Relaxed point defects in BaGa2Sb2 (Pnma)

Each is one defect in a periodic cell, named by the atoms that it adds and removes. Nearby atoms may have rearranged, and its site needn't be the most stable one. Unless it was free, the lattice is the bulk crystal's, which may come from another functional.

One interstitial B atom (BBa24Ga48Sb48, charge +2, atomic moments summing to 0.5 μB), loosely relaxed in r2SCAN+rVV10:
121
Lattice="0 0 -10.2619 0 -13.3111 0 -25.5427 0 0" pbc="T T T"
Sb -10.94 -10.03 -10.072
Sb -10.965 -5.531 -10.097
Sb -10.946 -1.008 -10.112
Ga -20.886 -9.973 -9.973
Sb -2.018 -7.756 -9.958
Ga -20.881 -5.537 -9.973
Sb -2.017 -3.318 -9.956
Ga -20.883 -1.099 -9.972
Sb -2.01 -12.192 -9.949
Ba -7.445 -10.029 -9.661
Ba -7.463 -1.086 -9.656
Ba -7.439 -5.561 -9.642
Ga -13.682 -10.057 -9.167
Ga -13.619 -5.552 -9.204
Ga -13.681 -1.046 -9.167
Sb -20.774 -12.181 -8.398
Ga -1.998 -9.962 -8.405
Sb -20.773 -7.746 -8.402
Ga -2.012 -5.531 -8.406
Sb -20.774 -3.307 -8.402
Ga -1.995 -1.097 -8.404
Sb -17.118 -5.548 -8.262
Sb -17.117 -9.994 -8.241
Sb -17.112 -1.109 -8.25
Ga -5.458 -12.206 -8.086
Ga -5.477 -7.778 -8.109
Ga -5.476 -3.32 -8.112
Ba -24.534 -12.219 -7.991
Ba -24.538 -7.779 -7.998
Ba -24.54 -3.345 -7.997
Ba -11.793 -7.731 -7.414
Ba -11.776 -3.322 -7.427
Ga -18.251 -12.2 -7.251
Ba -11.699 -12.188 -7.345
Ga -18.25 -7.758 -7.261
Ga -18.249 -3.323 -7.258
Sb -4.329 -9.977 -7.117
Sb -4.348 -5.545 -7.126
Sb -4.326 -1.108 -7.117
Ga -14.794 -5.556 -7.008
Sb -7.969 -12.221 -6.903
Ga -14.805 -10.02 -6.945
Sb -8.018 -7.809 -6.944
Sb -8.01 -3.313 -6.946
Ga -14.803 -1.112 -6.948
Ga -0.863 -9.97 -6.18
Ga -0.878 -5.537 -6.179
Ga -0.862 -1.102 -6.178
Ba -20.252 -9.962 -5.689
Ba -20.255 -5.527 -5.691
Ba -20.251 -1.097 -5.69
Sb -14.777 -7.76 -5.47
Sb -14.758 -3.342 -5.466
Sb -14.756 -12.215 -5.422
Ga -8.105 -5.553 -5.388
Sb -23.741 -10.006 -5.325
Ga -8.113 -10.008 -5.343
Sb -23.749 -5.568 -5.327
Sb -23.741 -1.136 -5.323
Ga -8.112 -1.101 -5.339
Sb -1.761 -12.172 -4.919
Sb -10.769 -9.923 -4.886
Ga -17.417 -7.752 -4.855
Sb -1.772 -7.738 -4.91
Ga -17.4 -3.32 -4.855
Sb -1.769 -3.297 -4.912
Sb -10.765 -1.164 -4.881
Ga -17.409 -12.194 -4.849
Sb -10.752 -5.536 -4.847
Ba -5.217 -12.216 -4.52
Ba -5.259 -7.776 -4.538
Ba -5.255 -3.349 -4.543
Ga -24.633 -12.207 -4.058
Ga -24.642 -7.768 -4.06
Ga -24.64 -3.333 -4.056
Ga -10.897 -12.192 -3.487
Sb -17.525 -9.962 -3.281
Ga -10.703 -7.736 -3.316
Sb -17.511 -5.527 -3.272
Ga -10.708 -3.332 -3.307
Sb -17.518 -1.093 -3.275
Sb -21.183 -12.207 -3.111
Sb -21.184 -7.767 -3.105
Sb -21.177 -3.334 -3.105
Ba -13.853 -9.959 -2.952
Ga -7.257 -5.547 -2.982
Ga -7.302 -9.947 -2.923
Ba -13.817 -5.576 -2.943
Ba -13.839 -1.178 -2.937
Ga -7.299 -1.146 -2.922
Ba -0.967 -9.962 -2.243
Ba -0.971 -5.525 -2.243
Ba -0.966 -1.089 -2.243
Sb -8.617 -12.19 -2.071
Ga -20.062 -9.978 -2.119
Ga -20.05 -5.544 -2.115
Ga -20.059 -1.107 -2.118
Sb -8.416 -7.732 -1.977
Sb -8.419 -3.35 -1.968
Ga -23.513 -12.217 -1.826
Sb -4.783 -10.008 -1.806
Ga -23.517 -7.775 -1.83
Sb -4.749 -5.559 -1.823
Ga -23.512 -3.343 -1.828
Sb -4.782 -1.116 -1.813
Ga -12.006 -12.194 -1.261
Ga -11.884 -7.736 -1.146
Ga -11.905 -3.382 -1.149
Ba -18.099 -12.186 -0.569
Ba -18.068 -7.76 -0.564
Ba -18.075 -3.306 -0.563
Sb -23.518 -9.99 -0.286
Sb -23.514 -5.552 -0.28
Sb -23.515 -1.117 -0.282
Sb -14.557 -12.223 -0.247
Ga -4.64 -12.211 -0.231
Sb -14.473 -7.82 -0.181
Ga -4.654 -7.77 -0.249
Sb -14.483 -3.319 -0.174
Ga -4.654 -3.329 -0.248
B -9.962 -12.169 -0.113

One interstitial N atom (Ba24Ga48NSb48, charge -3), loosely relaxed in r2SCAN+rVV10:
121
Lattice="0 0 -10.2619 0 -13.3111 0 -25.5427 0 0" pbc="T T T"
Sb -10.962 -9.897 -10.071
Sb -2.013 -12.193 -9.996
Sb -2.004 -7.757 -9.992
Sb -10.957 -5.532 -10.044
Sb -2.007 -3.319 -9.988
Sb -10.948 -1.167 -10.047
Ga -20.94 -9.962 -9.902
Ga -20.936 -5.536 -9.889
Ga -20.925 -1.11 -9.904
Ba -7.479 -10.003 -9.774
Ba -7.471 -5.563 -9.765
Ba -7.471 -1.128 -9.767
N -16.205 -12.203 -9.183
Ga -13.62 -9.952 -9.22
Ga -13.675 -5.553 -9.187
Ga -13.61 -1.162 -9.214
Ga -1.997 -9.969 -8.434
Ga -1.99 -5.534 -8.429
Ga -2 -1.09 -8.428
Sb -20.859 -12.177 -8.317
Sb -16.98 -10.229 -8.329
Sb -20.809 -7.747 -8.316
Sb -20.833 -3.314 -8.319
Sb -16.978 -0.851 -8.324
Ga -5.494 -12.204 -8.196
Ga -5.49 -7.769 -8.198
Ga -5.488 -3.333 -8.195
Sb -17.198 -5.571 -8.084
Ba -24.56 -12.217 -8.003
Ba -24.519 -7.783 -8.005
Ba -24.541 -3.342 -8.001
Ba -11.812 -12.196 -7.45
Ba -11.826 -7.742 -7.373
Ba -11.818 -3.346 -7.364
Sb -4.357 -9.978 -7.207
Ga -18.166 -7.908 -7.209
Sb -4.352 -5.544 -7.21
Ga -18.165 -3.207 -7.234
Sb -4.361 -1.101 -7.204
Ga -18.31 -12.188 -7.126
Sb -8.028 -12.221 -7.051
Sb -8.027 -7.782 -7.053
Ga -14.723 -10 -6.95
Sb -8.022 -3.351 -7.05
Ga -14.807 -5.555 -6.93
Ga -14.719 -1.11 -6.949
Ga -0.884 -9.974 -6.185
Ga -0.864 -5.544 -6.184
Ga -0.885 -1.102 -6.18
Ba -20.23 -9.948 -5.601
Ba -20.168 -5.544 -5.627
Ba -20.222 -1.129 -5.627
Ga -8.122 -9.985 -5.473
Ga -8.128 -5.556 -5.465
Ga -8.119 -1.125 -5.472
Sb -14.776 -12.204 -5.368
Sb -14.811 -7.796 -5.375
Sb -14.814 -3.308 -5.377
Sb -23.759 -10.003 -5.325
Sb -23.734 -5.563 -5.329
Sb -23.761 -1.133 -5.326
Sb -1.802 -12.177 -4.951
Sb -1.802 -7.74 -4.954
Sb -1.802 -3.31 -4.962
Sb -10.747 -9.969 -4.873
Sb -10.743 -1.112 -4.873
Ga -17.473 -7.732 -4.756
Sb -10.75 -5.54 -4.837
Ga -17.477 -3.346 -4.782
Ga -17.421 -12.193 -4.726
Ba -5.303 -12.215 -4.637
Ba -5.299 -7.777 -4.639
Ba -5.297 -3.348 -4.642
Ga -24.657 -12.21 -4.081
Ga -24.649 -7.761 -4.083
Ga -24.655 -3.34 -4.086
Ga -10.775 -12.188 -3.354
Ga -10.783 -7.752 -3.277
Ga -10.784 -3.313 -3.277
Sb -17.529 -9.942 -3.158
Sb -17.521 -1.127 -3.174
Sb -21.207 -12.217 -3.072
Ga -7.276 -9.982 -3.07
Ga -7.272 -5.55 -3.067
Sb -17.506 -5.507 -3.101
Sb -21.192 -3.357 -3.056
Ga -7.271 -1.122 -3.069
Sb -21.183 -7.739 -3.037
Ba -13.808 -5.544 -2.874
Ba -13.746 -10.02 -2.792
Ba -13.753 -1.08 -2.794
Ba -0.976 -9.965 -2.289
Ba -0.98 -5.53 -2.284
Ba -0.976 -1.1 -2.286
Sb -8.417 -12.202 -2.093
Ga -20.094 -9.962 -2.051
Sb -8.405 -7.759 -2.075
Sb -8.406 -3.328 -2.071
Ga -20.081 -1.133 -2.061
Ga -20.032 -5.53 -2.006
Sb -4.735 -10.001 -1.921
Sb -4.736 -5.565 -1.919
Sb -4.728 -1.13 -1.922
Ga -23.547 -12.222 -1.832
Ga -23.543 -7.772 -1.83
Ga -23.543 -3.35 -1.834
Ga -11.68 -12.2 -1.019
Ga -11.894 -7.709 -1.029
Ga -11.886 -3.353 -1.018
Ba -18.148 -12.193 -0.601
Ba -18.05 -7.78 -0.396
Ba -18.044 -3.279 -0.361
Ga -4.643 -12.21 -0.336
Sb -23.579 -9.991 -0.289
Ga -4.635 -7.773 -0.334
Sb -23.572 -5.55 -0.282
Ga -4.637 -3.337 -0.334
Sb -23.564 -1.118 -0.285
Sb -14.541 -7.749 -0.168
Sb -14.536 -3.361 -0.157
Sb -14.474 -12.22 -0.12

One interstitial N atom (Ba24Ga48NSb48, charge -1), loosely relaxed in r2SCAN+rVV10:
121
Lattice="0 0 -10.2619 0 -13.3111 0 -25.5427 0 0" pbc="T T T"
Sb -10.996 -5.535 -10.075
Sb -10.995 -1.044 -10.062
Sb -1.982 -12.196 -9.974
Sb -1.981 -7.753 -9.974
Sb -1.987 -3.318 -9.975
Ga -20.906 -9.974 -9.922
Ga -20.92 -5.537 -9.934
Ga -20.925 -1.106 -9.932
Ba -7.366 -9.995 -9.76
Ba -7.474 -5.566 -9.735
Ba -7.474 -1.113 -9.735
Ga -13.677 -5.571 -9.216
Ga -13.673 -1.066 -9.207
Ga -13.751 -10.02 -8.98
N -11.835 -10.018 -8.656
Sb -20.86 -12.196 -8.352
Ga -1.997 -9.967 -8.428
Sb -20.859 -7.731 -8.353
Ga -1.998 -5.527 -8.428
Sb -20.82 -3.312 -8.355
Ga -1.999 -1.095 -8.428
Ga -5.466 -12.207 -8.171
Ga -5.47 -7.762 -8.169
Sb -17.155 -5.557 -8.196
Ga -5.483 -3.328 -8.182
Sb -17.164 -1.104 -8.194
Sb -17.296 -9.989 -8.133
Ba -24.559 -12.222 -7.984
Ba -24.555 -7.782 -7.983
Ba -24.55 -3.349 -7.984
Ba -11.791 -7.777 -7.4
Ba -11.806 -3.312 -7.441
Ba -11.746 -12.189 -7.305
Ga -18.357 -12.223 -7.179
Sb -4.337 -9.974 -7.179
Ga -18.35 -7.731 -7.185
Sb -4.342 -5.534 -7.186
Ga -18.282 -3.325 -7.206
Sb -4.342 -1.103 -7.184
Sb -7.996 -12.209 -7.03
Sb -8.001 -7.786 -7.03
Ga -14.791 -5.575 -6.973
Sb -8.006 -3.346 -7.042
Ga -14.8 -1.092 -6.974
Ga -14.962 -10.003 -6.902
Ga -0.882 -9.975 -6.192
Ga -0.887 -5.541 -6.191
Ga -0.885 -1.102 -6.192
Ba -20.266 -9.965 -5.634
Ba -20.272 -5.515 -5.627
Ba -20.271 -1.114 -5.627
Ga -8.103 -5.546 -5.451
Ga -8.102 -1.123 -5.459
Sb -14.857 -12.216 -5.372
Ga -8.113 -9.985 -5.446
Sb -14.846 -7.76 -5.388
Sb -14.796 -3.327 -5.442
Sb -23.764 -10.011 -5.313
Sb -23.764 -5.572 -5.313
Sb -23.764 -1.138 -5.313
Sb -1.778 -12.173 -4.93
Sb -1.781 -7.74 -4.926
Sb -10.725 -5.498 -4.857
Sb -1.781 -3.301 -4.931
Sb -10.727 -1.169 -4.859
Ga -17.472 -12.214 -4.783
Sb -10.726 -9.962 -4.814
Ga -17.46 -7.736 -4.792
Ga -17.422 -3.32 -4.805
Ba -5.293 -12.21 -4.603
Ba -5.291 -7.778 -4.602
Ba -5.283 -3.338 -4.614
Ga -24.654 -7.772 -4.05
Ga -24.659 -3.335 -4.051
Ga -24.652 -12.209 -4.049
Ga -10.757 -12.234 -3.346
Ga -10.758 -7.708 -3.311
Ga -10.72 -3.329 -3.263
Sb -17.533 -9.963 -3.228
Sb -17.539 -5.517 -3.213
Sb -17.537 -1.104 -3.207
Sb -21.187 -12.209 -3.052
Ga -7.237 -5.542 -3.051
Ga -7.246 -1.113 -3.053
Ga -7.267 -9.984 -3.046
Sb -21.189 -7.773 -3.05
Sb -21.198 -3.334 -3.041
Ba -13.722 -9.99 -2.898
Ba -13.747 -5.537 -2.88
Ba -13.743 -1.139 -2.884
Ba -0.98 -9.964 -2.255
Ba -0.988 -5.528 -2.261
Ba -0.99 -1.091 -2.261
Sb -8.4 -12.212 -2.072
Ga -20.051 -9.98 -2.06
Sb -8.388 -7.737 -2.065
Ga -20.056 -5.543 -2.059
Ga -20.058 -1.109 -2.056
Sb -8.365 -3.321 -2.038
Sb -4.717 -10 -1.895
Sb -4.707 -5.559 -1.893
Sb -4.711 -1.128 -1.894
Ga -23.533 -12.214 -1.812
Ga -23.537 -7.781 -1.814
Ga -23.548 -3.343 -1.813
Ga -11.879 -12.183 -1.147
Ga -11.883 -7.758 -1.113
Ga -11.855 -3.303 -1.044
Ba -18.042 -12.175 -0.504
Ba -18.031 -7.762 -0.507
Ba -18.063 -3.312 -0.503
Ga -4.614 -12.213 -0.312
Sb -23.547 -9.99 -0.266
Ga -4.613 -7.766 -0.31
Sb -23.554 -5.553 -0.271
Ga -4.621 -3.333 -0.31
Sb -23.561 -1.12 -0.271
Sb -14.497 -12.171 -0.224
Sb -14.482 -7.838 -0.195
Sb -14.542 -3.335 -0.203
Sb -10.747 -9.97 -0.093

One interstitial N atom (Ba24Ga48NSb48, charge +1), loosely relaxed in r2SCAN+rVV10:
121
Lattice="0 0 -10.2619 0 -13.3111 0 -25.5427 0 0" pbc="T T T"
Sb -10.97 -9.96 -10.083
Sb -10.968 -5.522 -10.078
Sb -10.97 -1.087 -10.079
Sb -2.04 -12.214 -9.987
Ga -20.875 -9.977 -9.97
Sb -2.04 -7.761 -9.992
Ga -20.865 -5.537 -9.969
Ga -20.863 -1.098 -9.975
Sb -2.013 -3.334 -9.946
Ba -7.492 -10.001 -9.728
Ba -7.489 -5.546 -9.737
Ba -7.495 -1.15 -9.735
Ga -13.629 -9.998 -9.209
Ga -13.632 -5.558 -9.211
Ga -13.633 -1.124 -9.21
Ga -2.202 -9.981 -8.507
Sb -20.74 -12.179 -8.395
Sb -20.737 -7.751 -8.394
Ga -2.02 -5.559 -8.411
Sb -20.755 -3.309 -8.401
Ga -2.02 -1.098 -8.415
Ga -5.549 -12.245 -8.181
Sb -17.086 -9.986 -8.236
Ga -5.546 -7.744 -8.184
Sb -17.086 -5.536 -8.241
Ga -5.493 -3.334 -8.16
Sb -17.086 -1.123 -8.243
Ba -24.477 -7.758 -8.093
Ba -24.526 -12.187 -7.999
Ba -24.553 -3.344 -7.98
Ba -11.764 -12.191 -7.411
Ba -11.764 -7.753 -7.41
Ba -11.753 -3.315 -7.406
Ga -18.206 -12.211 -7.256
Ga -18.199 -7.746 -7.252
Sb -4.484 -9.987 -7.226
Sb -4.37 -5.554 -7.175
Ga -18.234 -3.323 -7.242
Sb -4.366 -1.107 -7.174
Sb -8.051 -12.237 -7.014
Ga -14.749 -9.999 -6.973
Sb -8.05 -7.775 -7.017
Ga -14.75 -5.556 -6.973
Sb -8.025 -3.353 -7.013
Ga -14.752 -1.126 -6.973
N -24.61 -9.934 -6.765
Ga -0.983 -9.942 -6.38
Ga -0.883 -5.581 -6.188
Ga -0.884 -1.097 -6.186
Ba -20.104 -9.969 -5.676
Ba -20.229 -5.536 -5.686
Ba -20.215 -1.091 -5.684
Sb -14.732 -12.211 -5.431
Ga -8.139 -9.996 -5.449
Sb -14.733 -7.772 -5.434
Ga -8.141 -5.556 -5.438
Sb -14.74 -3.334 -5.43
Ga -8.145 -1.125 -5.44
Sb -23.764 -5.597 -5.31
Sb -23.756 -1.134 -5.314
Sb -23.564 -9.995 -5.042
Sb -1.697 -12.147 -4.949
Sb -10.771 -9.985 -4.861
Sb -1.721 -7.785 -4.908
Sb -10.771 -5.547 -4.856
Sb -1.755 -3.322 -4.936
Sb -10.774 -1.108 -4.855
Ga -17.358 -12.198 -4.847
Ga -17.359 -7.745 -4.841
Ga -17.369 -3.319 -4.847
Ba -5.265 -12.215 -4.597
Ba -5.272 -7.786 -4.597
Ba -5.292 -3.342 -4.601
Ga -24.628 -3.351 -4.077
Ga -24.647 -12.242 -4.03
Ga -24.652 -7.76 -3.98
Ga -10.751 -12.193 -3.318
Sb -17.468 -9.964 -3.265
Ga -10.752 -7.761 -3.321
Sb -17.479 -5.523 -3.265
Ga -10.763 -3.322 -3.322
Sb -17.476 -1.093 -3.271
Sb -21.138 -12.204 -3.104
Sb -21.162 -7.768 -3.09
Sb -21.13 -3.327 -3.113
Ga -7.283 -9.99 -3.043
Ga -7.283 -5.549 -3.042
Ga -7.287 -1.113 -3.046
Ba -13.744 -10.002 -2.883
Ba -13.751 -5.565 -2.881
Ba -13.745 -1.127 -2.878
Ba -0.965 -9.984 -2.242
Ba -0.984 -5.516 -2.231
Ba -0.975 -1.131 -2.238
Sb -8.415 -12.2 -2.052
Ga -20.01 -9.979 -2.112
Sb -8.413 -7.762 -2.055
Ga -20.012 -5.54 -2.12
Sb -8.423 -3.323 -2.063
Ga -20 -1.106 -2.121
Sb -4.76 -10.013 -1.872
Sb -4.756 -5.563 -1.891
Ga -23.472 -3.32 -1.875
Sb -4.763 -1.142 -1.885
Ga -23.483 -12.242 -1.84
Ga -23.487 -7.744 -1.791
Ga -11.87 -12.195 -1.08
Ga -11.868 -7.756 -1.082
Ga -11.869 -3.322 -1.079
Ba -18.026 -12.193 -0.561
Ba -18.022 -7.746 -0.564
Ba -18.029 -3.309 -0.557
Ga -4.669 -12.236 -0.314
Sb -23.495 -10.003 -0.329
Ga -4.665 -7.767 -0.321
Sb -23.491 -5.489 -0.3
Ga -4.639 -3.345 -0.305
Sb -23.487 -1.14 -0.299
Sb -14.537 -12.231 -0.208
Sb -14.537 -7.795 -0.207
Sb -14.538 -3.357 -0.209

One interstitial N atom (Ba24Ga48NSb48, charge -2, atomic moments summing to 0.5 μB), loosely relaxed in r2SCAN+rVV10:
121
Lattice="0 0 -10.2619 0 -13.3111 0 -25.5427 0 0" pbc="T T T"
Sb -10.959 -9.902 -10.051
Sb -2.014 -12.194 -9.998
Sb -2.005 -7.755 -9.991
Sb -10.967 -5.522 -10.042
Sb -2.005 -3.318 -9.99
Sb -10.95 -1.156 -10.036
Ga -20.937 -9.966 -9.909
Ga -20.929 -5.54 -9.892
Ga -20.926 -1.113 -9.913
Ba -7.474 -9.999 -9.759
Ba -7.471 -5.561 -9.757
Ba -7.472 -1.125 -9.754
N -16.233 -12.206 -9.19
Ga -13.611 -9.952 -9.188
Ga -13.681 -5.549 -9.173
Ga -13.602 -1.156 -9.184
Ga -2.002 -9.969 -8.442
Ga -1.995 -5.532 -8.433
Ga -2.003 -1.092 -8.435
Sb -20.847 -12.182 -8.33
Sb -16.993 -10.214 -8.337
Sb -20.805 -7.752 -8.325
Sb -20.819 -3.314 -8.326
Sb -16.993 -0.868 -8.325
Ga -5.493 -12.205 -8.194
Ga -5.492 -7.766 -8.195
Ga -5.49 -3.333 -8.193
Sb -17.195 -5.561 -8.097
Ba -24.555 -12.222 -8.007
Ba -24.514 -7.787 -8.012
Ba -24.53 -3.346 -8.006
Ba -11.813 -12.189 -7.416
Ba -11.828 -7.73 -7.359
Ba -11.819 -3.342 -7.353
Sb -4.359 -9.977 -7.203
Ga -18.166 -7.894 -7.226
Sb -4.352 -5.542 -7.204
Ga -18.168 -3.209 -7.24
Sb -4.359 -1.103 -7.2
Ga -18.308 -12.19 -7.133
Sb -8.03 -12.219 -7.045
Sb -8.029 -7.78 -7.043
Sb -8.024 -3.35 -7.04
Ga -14.747 -10.001 -6.943
Ga -14.819 -5.555 -6.924
Ga -14.741 -1.109 -6.94
Ga -0.883 -9.973 -6.202
Ga -0.86 -5.544 -6.2
Ga -0.88 -1.104 -6.197
Ba -20.231 -9.953 -5.614
Ba -20.173 -5.548 -5.637
Ba -20.226 -1.126 -5.631
Ga -8.121 -9.986 -5.467
Ga -8.124 -5.554 -5.457
Ga -8.12 -1.121 -5.466
Sb -14.778 -12.203 -5.371
Sb -14.808 -7.795 -5.382
Sb -14.816 -3.309 -5.381
Sb -23.762 -10.01 -5.325
Sb -23.739 -5.571 -5.331
Sb -23.762 -1.135 -5.328
Sb -1.796 -12.174 -4.954
Sb -1.797 -7.737 -4.956
Sb -1.798 -3.307 -4.964
Sb -10.751 -9.962 -4.864
Sb -10.748 -1.117 -4.867
Ga -17.473 -7.74 -4.774
Sb -10.749 -5.54 -4.829
Ga -17.482 -3.343 -4.792
Ga -17.423 -12.195 -4.734
Ba -5.299 -12.216 -4.63
Ba -5.299 -7.776 -4.633
Ba -5.299 -3.349 -4.634
Ga -24.656 -12.211 -4.067
Ga -24.649 -7.765 -4.067
Ga -24.652 -3.341 -4.073
Ga -10.764 -12.19 -3.374
Ga -10.771 -7.749 -3.273
Ga -10.773 -3.316 -3.274
Sb -17.526 -9.944 -3.173
Sb -17.521 -1.125 -3.186
Sb -21.208 -12.213 -3.078
Ga -7.277 -9.98 -3.064
Sb -17.506 -5.52 -3.129
Ga -7.27 -5.55 -3.061
Sb -21.191 -3.36 -3.055
Ga -7.275 -1.12 -3.063
Sb -21.187 -7.741 -3.044
Ba -13.809 -5.553 -2.878
Ba -13.757 -10.022 -2.802
Ba -13.757 -1.088 -2.809
Ba -0.975 -9.961 -2.284
Ba -0.974 -5.527 -2.28
Ba -0.973 -1.1 -2.283
Sb -8.419 -12.198 -2.079
Ga -20.094 -9.96 -2.058
Sb -8.402 -7.757 -2.063
Sb -8.404 -3.324 -2.064
Ga -20.084 -1.133 -2.068
Ga -20.031 -5.539 -2.011
Sb -4.739 -10.001 -1.916
Sb -4.737 -5.564 -1.913
Sb -4.736 -1.129 -1.916
Ga -23.541 -12.221 -1.827
Ga -23.538 -7.774 -1.821
Ga -23.539 -3.349 -1.826
Ga -11.624 -12.2 -1.037
Ga -11.892 -7.715 -1.038
Ga -11.892 -3.347 -1.035
Ba -18.159 -12.19 -0.611
Ba -18.046 -7.783 -0.412
Ba -18.048 -3.284 -0.388
Ga -4.645 -12.209 -0.334
Sb -23.576 -9.993 -0.289
Ga -4.637 -7.772 -0.331
Sb -23.566 -5.55 -0.281
Ga -4.637 -3.336 -0.33
Sb -23.564 -1.116 -0.285
Sb -14.535 -7.762 -0.168
Sb -14.536 -3.353 -0.164
Sb -14.48 -12.22 -0.092

One interstitial N atom (Ba24Ga48NSb48, atomic moments summing to 0.5 μB), loosely relaxed in r2SCAN+rVV10:
121
Lattice="0 0 -10.2619 0 -13.3111 0 -25.5427 0 0" pbc="T T T"
Sb -10.972 -9.959 -10.084
Sb -10.974 -5.521 -10.08
Sb -10.973 -1.086 -10.08
Sb -2.047 -12.21 -9.992
Ga -20.871 -9.977 -9.967
Sb -2.052 -7.758 -10
Ga -20.859 -5.533 -9.959
Ga -20.86 -1.101 -9.967
Sb -2.014 -3.332 -9.947
Ba -7.484 -10.004 -9.739
Ba -7.485 -5.547 -9.747
Ba -7.489 -1.147 -9.746
Ga -13.632 -9.996 -9.208
Ga -13.637 -5.557 -9.208
Ga -13.636 -1.12 -9.207
Ga -2.197 -9.974 -8.495
Sb -20.75 -12.178 -8.386
Sb -20.743 -7.753 -8.386
Ga -2.019 -5.561 -8.412
Sb -20.761 -3.307 -8.385
Ga -2.015 -1.091 -8.415
Ga -5.551 -12.243 -8.189
Sb -17.09 -9.99 -8.232
Ga -5.552 -7.747 -8.193
Sb -17.093 -5.543 -8.232
Ga -5.491 -3.334 -8.168
Sb -17.094 -1.123 -8.232
Ba -24.484 -7.767 -8.091
Ba -24.531 -12.183 -7.994
Ba -24.554 -3.342 -7.969
Ba -11.768 -12.189 -7.41
Ba -11.771 -7.749 -7.41
Ba -11.76 -3.313 -7.407
Ga -18.217 -12.208 -7.247
Sb -4.496 -9.986 -7.23
Ga -18.209 -7.753 -7.244
Sb -4.372 -5.554 -7.18
Ga -18.239 -3.324 -7.234
Sb -4.365 -1.105 -7.177
Sb -8.056 -12.241 -7.022
Ga -14.752 -10.002 -6.974
Sb -8.055 -7.774 -7.024
Ga -14.755 -5.56 -6.973
Sb -8.027 -3.351 -7.022
Ga -14.755 -1.129 -6.973
N -24.602 -9.935 -6.757
Ga -0.976 -9.942 -6.395
Ga -0.884 -5.584 -6.187
Ga -0.884 -1.094 -6.183
Ba -20.115 -9.969 -5.665
Ba -20.229 -5.537 -5.681
Ba -20.222 -1.091 -5.678
Ga -8.127 -9.996 -5.456
Sb -14.737 -12.214 -5.428
Sb -14.736 -7.775 -5.431
Ga -8.137 -5.554 -5.444
Sb -14.74 -3.337 -5.428
Ga -8.137 -1.126 -5.443
Sb -23.758 -5.603 -5.323
Sb -23.752 -1.131 -5.316
Sb -23.54 -9.993 -5.043
Sb -1.692 -12.14 -4.946
Sb -10.764 -9.981 -4.866
Sb -1.716 -7.791 -4.908
Sb -10.77 -5.543 -4.86
Sb -1.756 -3.321 -4.931
Sb -10.77 -1.108 -4.858
Ga -17.366 -12.199 -4.841
Ga -17.365 -7.747 -4.836
Ga -17.374 -3.319 -4.842
Ba -5.254 -12.212 -4.603
Ba -5.265 -7.789 -4.604
Ba -5.285 -3.344 -4.608
Ga -24.622 -3.352 -4.083
Ga -24.64 -12.228 -4.029
Ga -24.646 -7.767 -3.983
Ga -10.749 -12.19 -3.32
Sb -17.469 -9.965 -3.258
Ga -10.75 -7.758 -3.321
Sb -17.477 -5.523 -3.258
Ga -10.765 -3.32 -3.321
Sb -17.474 -1.093 -3.262
Sb -21.137 -12.212 -3.097
Ga -7.274 -9.99 -3.051
Sb -21.158 -7.761 -3.086
Ga -7.278 -5.55 -3.052
Sb -21.128 -3.33 -3.109
Ga -7.279 -1.114 -3.052
Ba -13.741 -10.004 -2.885
Ba -13.748 -5.567 -2.88
Ba -13.745 -1.13 -2.879
Ba -0.957 -9.984 -2.242
Ba -0.974 -5.519 -2.239
Ba -0.968 -1.119 -2.248
Sb -8.41 -12.199 -2.061
Ga -20.014 -9.978 -2.106
Sb -8.41 -7.762 -2.064
Ga -20.008 -5.54 -2.107
Sb -8.421 -3.324 -2.073
Ga -20 -1.108 -2.11
Sb -4.754 -10.011 -1.88
Sb -4.754 -5.56 -1.902
Ga -23.473 -3.322 -1.875
Sb -4.758 -1.143 -1.897
Ga -23.49 -12.249 -1.837
Ga -23.492 -7.738 -1.792
Ga -11.869 -12.197 -1.084
Ga -11.869 -7.759 -1.085
Ga -11.872 -3.322 -1.081
Ba -18.039 -12.19 -0.551
Ba -18.036 -7.749 -0.553
Ba -18.035 -3.31 -0.546
Ga -4.67 -12.237 -0.32
Sb -23.489 -10.004 -0.327
Ga -4.672 -7.762 -0.329
Sb -23.486 -5.488 -0.291
Ga -4.639 -3.343 -0.31
Sb -23.483 -1.145 -0.291
Sb -14.536 -12.231 -0.21
Sb -14.537 -7.796 -0.208
Sb -14.538 -3.357 -0.207
